Relaxed structures from a DFT study of Mg on Si's site at the 30° Shockley partial in Si (Fd-3m)

They can include metastable forms and reference structures, such as a clean host or a free molecule. Learned potentials proposed many of the starting structures, and made any amorphous part.

The defect in the dipole's cell (MgSi575), relaxed in r2SCAN:
576
Lattice="20.5541 -18.8822 0.9265 19.5229 18.8822 -0.7957 0 0 15.3992" pbc="T T T"
Si 11.989 9.026 -0.324
Si 27.567 9.825 -0.254
Si 16.501 5.887 -0.152
Si 25.387 6.668 -0.16
Si 25.363 9.018 -0.177
Si 14.229 9.81 -0.21
Si 14.247 12.18 -0.199
Si 16.553 3.531 -0.083
Si 23.236 3.528 -0.057
Si 23.177 5.881 -0.116
Si 18.726 6.668 -0.121
Si 18.704 9.025 -0.142
Si 20.928 9.807 -0.134
Si 20.933 12.164 -0.111
Si 23.154 12.949 -0.133
Si 16.487 12.962 -0.129
Si 16.538 15.327 -0.066
Si 23.187 15.306 -0.072
Si 21.026 2.74 -0.038
Si 18.785 16.109 -0.031
Si 12.38 -0.41 0.142
Si 18.922 -0.397 0.087
Si 14.553 0.389 0.07
Si 21.128 0.386 0.071
Si 12.421 -2.777 0.267
Si 25.768 -2.752 0.257
Si 28.051 -6.716 0.396
Si 10.286 -6.031 0.44
Si 10.282 -3.724 0.437
Si 30.263 -3.56 0.42
Si 30.27 -5.916 0.492
Si 8.046 -6.725 0.559
Si 32.498 -2.899 0.683
Si 5.872 -2.772 0.668
Si 5.948 -0.392 0.843
Si 3.783 0.408 0.933
Mg 32.746 -0.434 1.108
Si 39.527 -0.404 1.065
Si 37.331 0.409 1.1
Si 4.061 2.762 1.157
Si 6.33 3.526 1.239
Si 6.373 5.889 1.316
Si 33.143 3.616 1.437
Si 33.141 5.956 1.49
Si 8.624 6.639 1.517
Si 28.707 6.716 1.629
Si 28.69 9.055 1.642
Si 10.87 9.831 1.576
Si 9.185 -0.623 1.716
Si 10.951 2.693 1.678
Si 30.943 2.86 1.718
Si 13.136 5.877 1.678
Si 15.354 9.029 1.728
Si 13.175 3.515 1.761
Si 26.562 3.537 1.811
Si 19.845 5.881 1.813
Si 26.512 5.892 1.753
Si 15.367 6.667 1.756
Si 22.063 6.663 1.807
Si 22.037 9.017 1.788
Si 17.585 9.813 1.777
Si 24.253 9.799 1.755
Si 24.251 12.148 1.773
Si 17.597 12.175 1.797
Si 19.828 12.955 1.82
Si 17.685 2.743 1.865
Si 24.362 2.741 1.867
Si 19.902 3.526 1.874
Si 19.875 15.314 1.886
Si 22.103 16.106 1.875
Si 15.601 -0.399 2.043
Si 22.286 -0.401 1.986
Si 28.915 -0.386 1.998
Si 11.246 0.367 2.038
Si 17.808 0.391 2.007
Si 24.496 0.387 1.955
Si 17.959 -16.104 2.089
Si 20.187 -15.315 2.073
Si 20.24 -12.957 2.149
Si 20.182 -3.533 2.115
Si 15.727 -2.752 2.13
Si 22.401 -2.754 2.122
Si 22.469 -12.178 2.165
Si 15.828 -12.144 2.204
Si 15.824 -9.797 2.232
Si 22.486 -9.818 2.196
Si 18.041 -9.018 2.193
Si 24.718 -9.044 2.242
Si 18.017 -6.666 2.181
Si 24.707 -6.68 2.224
Si 13.57 -5.902 2.245
Si 20.235 -5.887 2.171
Si 13.528 -3.549 2.193
Si 26.908 -3.533 2.223
Si 26.939 -5.9 2.298
Si 9.166 -2.882 2.327
Si 29.138 -2.728 2.294
Si 29.195 -9.863 2.4
Si 11.388 -9.059 2.356
Si 11.374 -6.722 2.374
Si 31.434 -6.671 2.454
Si 6.939 -5.955 2.502
Si 6.957 -3.617 2.543
Si 33.68 -5.897 2.642
Si 30.907 0.674 2.601
Si 33.688 -3.523 2.665
Si 7.253 0.365 2.691
Si 35.951 -2.754 2.774
Si 2.71 -0.408 2.85
Si 0.52 0.402 2.896
Si 36.128 -0.383 2.967
Si 7.477 2.704 3.147
Si 33.996 0.574 3.283
Si 34.2 2.885 3.384
Si 32.032 6.727 3.437
Si 9.748 3.429 3.535
Si 9.752 5.819 3.475
Si 11.99 9.023 3.527
Si 29.803 3.726 3.595
Si 29.793 6.036 3.57
Si 11.988 6.644 3.576
Si 14.227 9.812 3.64
Si 27.582 9.812 3.593
Si 14.321 2.735 3.728
Si 27.668 2.762 3.74
Si 16.497 5.882 3.697
Si 23.187 5.881 3.73
Si 18.722 6.666 3.727
Si 25.398 6.673 3.683
Si 18.704 9.025 3.704
Si 25.369 9.023 3.67
Si 20.929 9.808 3.713
Si 14.24 12.183 3.651
Si 20.94 12.166 3.733
Si 16.478 12.967 3.717
Si 23.163 12.95 3.712
Si 21.034 2.741 3.808
Si 16.548 3.525 3.768
Si 23.243 3.526 3.787
Si 16.515 15.334 3.777
Si 23.209 15.308 3.77
Si 18.763 16.112 3.815
Si 18.963 -0.395 3.923
Si 25.539 -0.406 3.928
Si 21.169 0.388 3.906
Si 27.72 0.392 3.875
Si 21.272 -16.113 3.989
Si 16.903 -15.274 4.045
Si 23.515 -15.321 4.015
Si 19.06 -2.748 4.03
Si 12.229 -0.428 4.047
Si 14.443 0.386 3.95
Si 23.574 -12.962 4.092
Si 16.924 -12.926 4.115
Si 19.144 -12.155 4.084
Si 19.149 -9.802 4.116
Si 21.372 -9.027 4.118
Si 21.351 -6.672 4.105
Si 16.904 -5.887 4.107
Si 23.576 -5.898 4.133
Si 16.851 -3.536 4.054
Si 23.527 -3.542 4.07
Si 12.415 -2.773 4.124
Si 25.748 -2.754 4.11
Si 25.817 -12.19 4.158
Si 25.842 -9.822 4.181
Si 14.715 -9.021 4.169
Si 14.693 -6.673 4.159
Si 12.509 -9.824 4.252
Si 28.082 -9.044 4.297
Si 28.09 -6.664 4.251
Si 10.243 -5.911 4.295
Si 30.327 -5.842 4.346
Si 10.224 -3.551 4.299
Si 30.338 -3.45 4.286
Si 8.044 -6.724 4.409
Si 5.913 -2.793 4.509
Si 32.617 -2.71 4.623
Si 6.129 -0.431 4.629
Si 3.921 0.391 4.732
Si 39.442 -0.399 4.913
Si 37.226 0.412 4.966
Si 30.891 0.661 4.979
Si 4.082 2.755 4.994
Si 32.946 -0.385 5.119
Si 6.345 3.518 5.071
Si 6.385 5.886 5.156
Si 33.118 3.683 5.32
Si 33.133 6.005 5.361
Si 8.631 6.643 5.36
Si 10.874 9.839 5.424
Si 10.925 2.678 5.543
Si 30.92 2.936 5.471
Si 13.129 5.865 5.53
Si 28.696 6.732 5.53
Si 28.686 9.067 5.517
Si 13.162 3.498 5.615
Si 26.503 5.899 5.609
Si 15.363 6.658 5.605
Si 15.354 9.022 5.573
Si 22.038 9.015 5.634
Si 17.585 9.81 5.622
Si 24.253 9.796 5.603
Si 24.248 12.145 5.626
Si 17.601 12.172 5.637
Si 17.69 2.743 5.71
Si 24.351 2.744 5.725
Si 19.906 3.527 5.72
Si 26.549 3.545 5.66
Si 19.848 5.881 5.658
Si 22.065 6.662 5.652
Si 19.832 12.955 5.662
Si 19.881 15.314 5.72
Si 22.112 16.107 5.709
Si 15.636 -0.399 5.848
Si 28.931 -0.364 5.781
Si 17.834 0.392 5.828
Si 24.453 0.39 5.849
Si 20.177 -15.318 5.928
Si 22.255 -0.401 5.864
Si 17.944 -16.111 5.956
Si 20.232 -12.958 6.002
Si 22.463 -12.174 6.017
Si 22.485 -9.814 6.047
Si 18.041 -9.015 6.047
Si 18.015 -6.664 6.036
Si 20.232 -5.887 6.024
Si 13.534 -3.552 6.042
Si 20.178 -3.533 5.969
Si 15.732 -2.752 5.971
Si 22.394 -2.754 5.976
Si 11.095 0.347 5.987
Si 15.83 -12.134 6.06
Si 15.825 -9.79 6.087
Si 24.719 -9.037 6.094
Si 24.712 -6.674 6.072
Si 13.575 -5.903 6.088
Si 26.946 -5.886 6.147
Si 26.914 -3.519 6.07
Si 29.149 -2.701 6.145
Si 29.201 -9.857 6.248
Si 11.387 -9.06 6.183
Si 11.377 -6.724 6.176
Si 31.443 -6.659 6.31
Si 9.142 -2.873 6.304
Si 6.934 -5.959 6.355
Si 6.941 -3.622 6.42
Si 33.687 -5.894 6.498
Si 33.72 -3.521 6.568
Si 2.757 -0.404 6.63
Si 7.096 0.394 6.638
Si 35.984 -2.76 6.654
Si 0.556 0.402 6.687
Si 36.156 -0.397 6.916
Si 9.145 -0.621 6.956
Si 7.449 2.723 7.014
Si 33.96 0.429 7.086
Si 34.161 2.794 7.195
Si 9.747 5.827 7.327
Si 32.02 6.751 7.305
Si 9.734 3.439 7.389
Si 29.82 5.944 7.428
Si 11.985 6.645 7.424
Si 11.992 9.025 7.374
Si 27.565 9.829 7.448
Si 29.835 3.593 7.455
Si 16.505 5.882 7.542
Si 25.385 6.67 7.538
Si 25.362 9.02 7.522
Si 14.232 9.807 7.484
Si 14.256 12.177 7.496
Si 14.335 2.734 7.574
Si 27.656 2.773 7.59
Si 16.557 3.527 7.614
Si 23.233 3.53 7.642
Si 23.176 5.882 7.583
Si 18.728 6.667 7.575
Si 18.706 9.025 7.552
Si 20.93 9.806 7.562
Si 20.935 12.163 7.581
Si 23.156 12.948 7.562
Si 16.498 12.952 7.567
Si 16.555 15.312 7.633
Si 23.188 15.305 7.621
Si 27.816 0.424 7.7
Si 21.025 2.741 7.661
Si 18.798 16.105 7.665
Si 21.284 -16.116 7.831
Si 12.383 -0.411 7.842
Si 18.921 -0.396 7.786
Si 25.616 -0.397 7.764
Si 14.556 0.388 7.77
Si 21.127 0.388 7.771
Si 16.861 -15.307 7.904
Si 23.526 -15.325 7.852
Si 23.579 -12.965 7.934
Si 19.132 -12.169 7.937
Si 16.842 -3.532 7.907
Si 23.531 -3.537 7.918
Si 19.05 -2.748 7.882
Si 16.909 -12.95 7.969
Si 25.822 -12.196 8.001
Si 19.146 -9.812 7.966
Si 25.844 -9.827 8.028
Si 14.707 -9.021 8.023
Si 21.37 -9.031 7.969
Si 14.682 -6.673 8.013
Si 21.354 -6.673 7.954
Si 16.893 -5.885 7.96
Si 23.58 -5.895 7.982
Si 12.422 -2.777 7.967
Si 25.757 -2.749 7.96
Si 12.489 -9.792 8.113
Si 28.083 -9.046 8.145
Si 28.087 -6.665 8.101
Si 10.285 -6.03 8.139
Si 10.282 -3.723 8.136
Si 30.326 -3.45 8.146
Si 30.322 -5.842 8.199
Si 8.045 -6.722 8.259
Si 5.873 -2.775 8.363
Si 32.597 -2.717 8.505
Si 5.951 -0.394 8.527
Si 3.788 0.409 8.611
Si 39.561 -0.41 8.746
Si 37.377 0.399 8.792
Si 4.064 2.762 8.852
Si 6.332 3.527 8.935
Si 32.815 -0.379 8.986
Si 6.377 5.891 9.013
Si 33.118 3.62 9.159
Si 33.134 5.959 9.197
Si 8.626 6.642 9.213
Si 28.693 6.737 9.347
Si 10.875 9.833 9.271
Si 9.181 -0.623 9.412
Si 10.951 2.691 9.377
Si 30.913 2.881 9.396
Si 13.138 5.874 9.375
Si 15.371 6.657 9.449
Si 15.361 9.015 9.417
Si 28.683 9.072 9.352
Si 13.176 3.512 9.46
Si 26.549 3.547 9.52
Si 19.845 5.882 9.513
Si 26.503 5.901 9.459
Si 22.063 6.664 9.508
Si 22.037 9.018 9.488
Si 17.59 9.805 9.474
Si 24.253 9.8 9.456
Si 24.249 12.149 9.473
Si 17.607 12.165 9.494
Si 19.836 12.949 9.516
Si 17.686 2.744 9.566
Si 24.352 2.745 9.572
Si 19.903 3.527 9.575
Si 19.886 15.306 9.582
Si 22.112 16.104 9.571
Si 15.603 -0.397 9.745
Si 22.271 -0.4 9.694
Si 28.835 -0.379 9.682
Si 11.244 0.366 9.736
Si 17.81 0.393 9.71
Si 24.473 0.391 9.67
Si 17.968 -16.114 9.792
Si 20.192 -15.316 9.772
Si 20.241 -12.959 9.848
Si 20.178 -3.534 9.815
Si 15.727 -2.75 9.831
Si 22.394 -2.754 9.822
Si 22.47 -12.178 9.864
Si 15.822 -12.149 9.911
Si 15.822 -9.801 9.934
Si 22.486 -9.819 9.895
Si 18.038 -9.021 9.894
Si 24.719 -9.042 9.941
Si 18.015 -6.669 9.881
Si 24.708 -6.68 9.922
Si 13.569 -5.898 9.947
Si 20.232 -5.888 9.87
Si 13.528 -3.547 9.895
Si 26.902 -3.531 9.923
Si 26.939 -5.895 9.999
Si 9.165 -2.881 10.027
Si 29.127 -2.71 10.005
Si 30.898 0.614 9.985
Si 29.2 -9.858 10.097
Si 11.382 -9.047 10.065
Si 11.372 -6.713 10.079
Si 31.45 -6.667 10.154
Si 6.938 -5.955 10.203
Si 6.956 -3.616 10.242
Si 33.7 -5.913 10.339
Si 33.746 -3.546 10.407
Si 7.246 0.364 10.387
Si 36.014 -2.775 10.491
Si 2.743 -0.41 10.534
Si 0.566 0.4 10.575
Si 36.303 -0.42 10.704
Si 34.138 0.38 10.799
Si 7.474 2.702 10.844
Si 34.207 2.76 11.022
Si 32.028 6.727 11.14
Si 9.746 3.426 11.232
Si 9.751 5.816 11.172
Si 11.991 9.016 11.223
Si 29.802 3.715 11.29
Si 29.792 6.025 11.271
Si 11.987 6.638 11.272
Si 14.235 9.787 11.328
Si 27.579 9.817 11.304
Si 14.26 12.146 11.336
Si 14.321 2.736 11.428
Si 27.663 2.765 11.442
Si 16.496 5.883 11.398
Si 23.184 5.883 11.434
Si 18.722 6.666 11.429
Si 25.394 6.676 11.391
Si 18.704 9.024 11.406
Si 25.366 9.026 11.374
Si 20.929 9.808 11.415
Si 20.94 12.165 11.436
Si 16.493 12.946 11.419
Si 23.163 12.95 11.414
Si 21.033 2.743 11.512
Si 16.547 3.525 11.469
Si 23.241 3.528 11.495
Si 16.544 15.306 11.493
Si 23.21 15.309 11.472
Si 18.788 16.101 11.518
Si 18.963 -0.394 11.629
Si 25.538 -0.402 11.636
Si 21.168 0.39 11.617
Si 27.714 0.396 11.583
Si 21.284 -16.114 11.685
Si 16.888 -15.312 11.743
Si 23.522 -15.321 11.712
Si 19.059 -2.748 11.731
Si 12.227 -0.426 11.747
Si 14.441 0.387 11.65
Si 16.919 -12.955 11.813
Si 23.578 -12.962 11.79
Si 19.138 -12.169 11.783
Si 19.145 -9.812 11.814
Si 21.368 -9.033 11.816
Si 21.348 -6.677 11.803
Si 16.903 -5.887 11.807
Si 23.573 -5.901 11.83
Si 16.851 -3.536 11.755
Si 23.522 -3.544 11.768
Si 12.414 -2.771 11.824
Si 25.741 -2.753 11.809
Si 25.819 -12.19 11.856
Si 25.843 -9.824 11.879
Si 14.713 -9.021 11.869
Si 14.693 -6.673 11.859
Si 28.091 -6.667 11.947
Si 12.508 -9.824 11.954
Si 28.083 -9.047 11.994
Si 10.24 -5.906 11.999
Si 30.331 -5.849 12.041
Si 10.221 -3.547 12.001
Si 30.35 -3.459 11.981
Si 8.041 -6.719 12.115
Si 5.913 -2.792 12.21
Si 32.639 -2.736 12.326
Si 6.129 -0.431 12.332
Si 3.92 0.389 12.438
Si 30.971 0.596 12.446
Si 39.547 -0.415 12.607
Si 33.043 -0.405 12.7
Si 37.381 0.397 12.653
Si 4.081 2.752 12.695
Si 6.344 3.514 12.77
Si 6.382 5.881 12.855
Si 33.145 3.619 12.968
Si 33.143 5.956 13.035
Si 30.952 2.85 13.114
Si 8.629 6.635 13.058
Si 10.871 9.826 13.119
Si 10.923 2.679 13.243
Si 13.127 5.866 13.231
Si 28.705 6.715 13.236
Si 28.69 9.055 13.221
Si 13.16 3.499 13.315
Si 26.507 5.896 13.313
Si 15.362 6.658 13.307
Si 15.353 9.021 13.277
Si 22.035 9.017 13.338
Si 17.586 9.807 13.327
Si 24.251 9.798 13.307
Si 24.246 12.146 13.329
Si 17.603 12.168 13.348
Si 29.018 -0.374 13.428
Si 17.688 2.745 13.412
Si 24.358 2.742 13.429
Si 19.905 3.528 13.423
Si 26.556 3.543 13.366
Si 19.846 5.882 13.361
Si 22.063 6.664 13.355
Si 19.834 12.953 13.368
Si 19.886 15.311 13.431
Si 22.115 16.107 13.416
Si 15.634 -0.399 13.549
Si 17.831 0.393 13.531
Si 17.971 -16.115 13.645
Si 20.191 -15.313 13.625
Si 22.267 -0.401 13.572
Si 24.471 0.388 13.563
Si 20.24 -12.956 13.699
Si 22.468 -12.174 13.715
Si 22.485 -9.815 13.744
Si 18.04 -9.02 13.744
Si 18.015 -6.668 13.735
Si 20.233 -5.888 13.723
Si 13.533 -3.552 13.742
Si 20.179 -3.534 13.669
Si 15.731 -2.752 13.672
Si 22.396 -2.754 13.677
Si 11.091 0.348 13.688
Si 15.829 -12.148 13.752
Si 15.825 -9.8 13.782
Si 24.718 -9.041 13.792
Si 24.709 -6.678 13.768
Si 13.574 -5.904 13.788
Si 26.941 -5.896 13.842
Si 26.909 -3.527 13.76
Si 29.143 -2.723 13.829
Si 29.197 -9.867 13.945
Si 11.387 -9.062 13.884
Si 11.377 -6.725 13.877
Si 31.439 -6.677 14.004
Si 9.14 -2.87 14.007
Si 6.932 -5.956 14.06
Si 6.939 -3.619 14.124
Si 33.7 -5.947 14.168
Si 33.73 -3.6 14.241
Si 35.98 -2.768 14.34
Si 7.09 0.393 14.346
Si 2.768 -0.405 14.352
Si 0.571 0.396 14.412
Si 36.256 -0.402 14.537
Si 34.128 0.456 14.603
Si 9.141 -0.619 14.661
Si 7.447 2.722 14.716
Si 34.204 2.794 14.86
Si 9.745 5.826 15.028
Si 32.035 6.721 14.983
Si 9.732 3.439 15.09
Si 29.876 3.521 15.13
Si 29.845 5.891 15.116
Si 11.983 6.646 15.125
Si 14.333 2.735 15.274
Si 27.68 2.757 15.285
Si 27.91 0.414 15.384
Si 21.284 -16.118 15.532
Si 25.68 -0.399 15.462
Si 16.884 -15.289 15.586
Si 23.524 -15.331 15.555
Si 23.573 -12.974 15.635
Si 19.143 -12.159 15.633
Si 16.842 -3.534 15.606
Si 23.539 -3.534 15.617
Si 19.051 -2.75 15.582
Si 16.925 -12.938 15.663
Si 25.814 -12.211 15.701
Si 19.152 -9.805 15.664
Si 25.828 -9.848 15.727
Si 14.708 -9.027 15.718
Si 21.375 -9.026 15.668
Si 14.682 -6.677 15.71
Si 21.359 -6.67 15.653
Si 16.894 -5.887 15.658
Si 23.585 -5.892 15.681
Si 12.495 -9.814 15.803
Si 28.061 -9.082 15.844
